Relaxed structures: P-3m1 Sc2C(01-11) on P63/mmc MnTe(10-10)

4 cells of Sc2C(01-11) on 3 of MnTe(10-10), with [2-1-10] along [0001]; the film is strained by −1.1% and −2.6% in the plane and +1.4% along its normal. The learned potential PET-MAD placed the film on the substrate, for up to three pairs of terminations. DFT then relaxed up to 6 Å on each side of the interface, with the rest of the substrate held and the rest of the film rigid, and the same atoms of each slab alone.

The interface (20 C, 42 Mn, 40 Sc and 42 Te atoms), relaxed in r2SCAN+rVV10:
144
Lattice="0 6.5714 0 -12.3379 0 0 0 0 51.2" pbc="T T F"
Te -10.274 1.645 6.889
Te -6.161 1.645 6.889
Te -2.048 1.645 6.889
Mn -12.332 0.162 8.286
Mn -8.22 0.162 8.286
Mn -4.107 0.162 8.286
Mn -12.331 3.128 8.288
Mn -8.219 3.128 8.288
Mn -4.106 3.128 8.288
Te -10.278 4.931 9.353
Te -6.166 4.931 9.353
Te -2.053 4.931 9.353
Te -8.225 1.643 10.752
Te -4.113 1.643 10.752
Te 0 1.643 10.752
Mn -10.284 3.305 11.91
Mn -6.171 3.305 11.91
Mn -2.058 3.305 11.91
Mn -10.283 6.56 11.912
Mn -6.17 6.56 11.912
Mn -2.057 6.56 11.912
Te -8.225 4.928 13.158
Te -4.113 4.928 13.158
Te 0 4.928 13.158
Te -10.282 1.643 14.345
Te -6.169 1.643 14.345
Te -2.056 1.643 14.345
Mn -8.225 0 15.532
Mn -4.113 0 15.532
Mn 0 0 15.532
Mn -8.225 3.286 15.532
Mn -4.113 3.286 15.532
Mn 0 3.286 15.532
Te -10.282 4.928 16.719
Te -6.169 4.928 16.719
Te -2.056 4.928 16.719
Te -8.225 1.643 17.907
Te -4.113 1.643 17.907
Te 0 1.643 17.907
Mn -10.282 0 19.094
Mn -6.169 0 19.094
Mn -2.056 0 19.094
Mn -10.282 3.286 19.094
Mn -6.169 3.286 19.094
Mn -2.056 3.286 19.094
Te -8.225 4.928 20.281
Te -4.113 4.928 20.281
Te 0 4.928 20.281
Te -10.282 1.643 21.468
Te -6.169 1.643 21.468
Te -2.056 1.643 21.468
Mn -8.225 0 22.655
Mn -4.113 0 22.655
Mn 0 0 22.655
Mn -8.225 3.286 22.655
Mn -4.113 3.286 22.655
Mn 0 3.286 22.655
Te -10.282 4.928 23.843
Te -6.169 4.928 23.843
Te -2.056 4.928 23.843
Te -8.225 1.643 25.03
Te -4.113 1.643 25.03
Te 0 1.643 25.03
Mn -6.181 0.034 26.192
Mn -6.176 3.256 26.182
Mn -1.999 3.311 26.236
Mn -1.999 6.55 26.239
Mn -10.338 3.292 26.263
Mn -10.335 6.567 26.267
Te -4.139 4.929 27.288
Te -8.245 4.922 27.371
Te -12.311 4.931 27.574
Te -2.075 1.643 28.574
Te -10.259 1.643 28.746
Te -6.219 1.636 28.687
Mn -4.087 3.314 29.585
Mn -4.093 6.553 29.576
Mn -8.279 3.364 29.717
Mn -8.293 6.476 29.699
Mn -0.051 0.193 30.092
Mn -0.073 3.119 30.062
Te -6.129 4.939 30.83
Te -2.248 4.947 30.877
Te -10.201 4.921 31.294
Sc -0.28 4.96 33.094
Sc -0.201 1.67 33.237
Sc -6.37 0.01 33.282
Sc -6.365 3.307 33.295
C -7.779 1.657 33.648
C -1.531 0.051 33.779
C -1.525 3.284 33.776
C -7.709 4.943 33.828
Sc -9.28 3.336 33.927
Sc -3.074 4.951 33.904
Sc -9.285 6.552 33.924
Sc -3.091 1.664 33.976
Sc -7.566 1.657 35.898
Sc -1.362 0.014 35.954
Sc -1.362 3.313 35.952
Sc -7.552 4.946 35.989
C -9.091 0.025 36.211
C -2.909 1.664 36.228
C -9.087 3.293 36.213
C -2.909 4.949 36.205
Sc -4.42 0.018 36.536
Sc -10.596 1.662 36.544
Sc -4.419 3.308 36.537
Sc -10.601 4.946 36.554
Sc -8.818 0.017 38.496
Sc -2.649 1.659 38.496
Sc -8.818 3.302 38.496
Sc -2.649 4.945 38.496
C -4.171 0.024 38.815
C -10.34 1.667 38.815
C -4.171 3.309 38.815
C -10.34 4.952 38.815
Sc -11.866 0.025 39.136
Sc -5.697 1.668 39.136
Sc -11.866 3.31 39.136
Sc -5.697 4.953 39.136
Sc -3.92 0.024 41.093
Sc -10.089 1.667 41.093
Sc -3.92 3.31 41.093
Sc -10.089 4.952 41.093
C -11.61 0.027 41.388
C -5.441 1.669 41.388
C -11.61 3.312 41.388
C -5.441 4.955 41.388
Sc -6.985 0.025 41.647
Sc -0.816 1.668 41.647
Sc -6.985 3.311 41.647
Sc -0.816 4.954 41.647
Sc -11.449 0.023 43.63
Sc -5.28 1.666 43.63
Sc -11.449 3.308 43.63
Sc -5.28 4.951 43.63
C -6.824 0.024 43.877
C -0.655 1.667 43.877
C -6.824 3.31 43.877
C -0.655 4.953 43.877
Sc -2.031 0.021 44.221
Sc -8.2 1.664 44.221
Sc -2.031 3.307 44.221
Sc -8.2 4.95 44.221

The strained slab of P-3m1 Sc2C(01-11) alone (20 C and 40 Sc atoms), relaxed in r2SCAN+rVV10:
60
Lattice="0 6.5714 0 -12.3379 0 0 0 0 24" pbc="T T F"
Sc -6.356 0.02 6.586
Sc -0.185 1.663 6.592
Sc -6.355 3.306 6.589
Sc -0.188 4.949 6.583
C -1.577 0.02 6.92
C -7.745 1.664 6.92
C -1.576 3.307 6.92
C -7.745 4.95 6.92
Sc -9.307 0.022 7.145
Sc -3.138 1.665 7.145
Sc -9.307 3.308 7.145
Sc -3.139 4.95 7.145
Sc -1.423 0.022 9.143
Sc -7.591 1.665 9.142
Sc -1.423 3.308 9.143
Sc -7.592 4.951 9.142
C -9.114 0.023 9.398
C -2.945 1.666 9.398
C -9.114 3.309 9.398
C -2.946 4.951 9.398
Sc -4.469 0.024 9.721
Sc -10.638 1.667 9.721
Sc -4.469 3.309 9.721
Sc -10.638 4.952 9.72
Sc -8.858 0.022 11.677
Sc -2.689 1.665 11.677
Sc -8.858 3.308 11.677
Sc -2.689 4.951 11.677
C -4.211 0.03 11.996
C -10.38 1.672 11.996
C -4.211 3.315 11.996
C -10.38 4.958 11.996
Sc -11.906 0.031 12.316
Sc -5.737 1.673 12.316
Sc -11.906 3.316 12.316
Sc -5.737 4.959 12.316
Sc -3.959 0.03 14.274
Sc -10.128 1.673 14.274
Sc -3.959 3.316 14.274
Sc -10.128 4.958 14.274
C -11.649 0.033 14.569
C -5.48 1.675 14.569
C -11.649 3.318 14.569
C -5.48 4.961 14.569
Sc -7.025 0.031 14.827
Sc -0.856 1.674 14.827
Sc -7.025 3.317 14.827
Sc -0.856 4.96 14.827
Sc -11.489 0.029 16.811
Sc -5.32 1.671 16.811
Sc -11.489 3.314 16.811
Sc -5.32 4.957 16.811
C -6.864 0.03 17.058
C -0.695 1.673 17.058
C -6.864 3.316 17.058
C -0.695 4.959 17.058
Sc -2.071 0.027 17.402
Sc -8.24 1.67 17.402
Sc -2.071 3.313 17.402
Sc -8.24 4.956 17.402
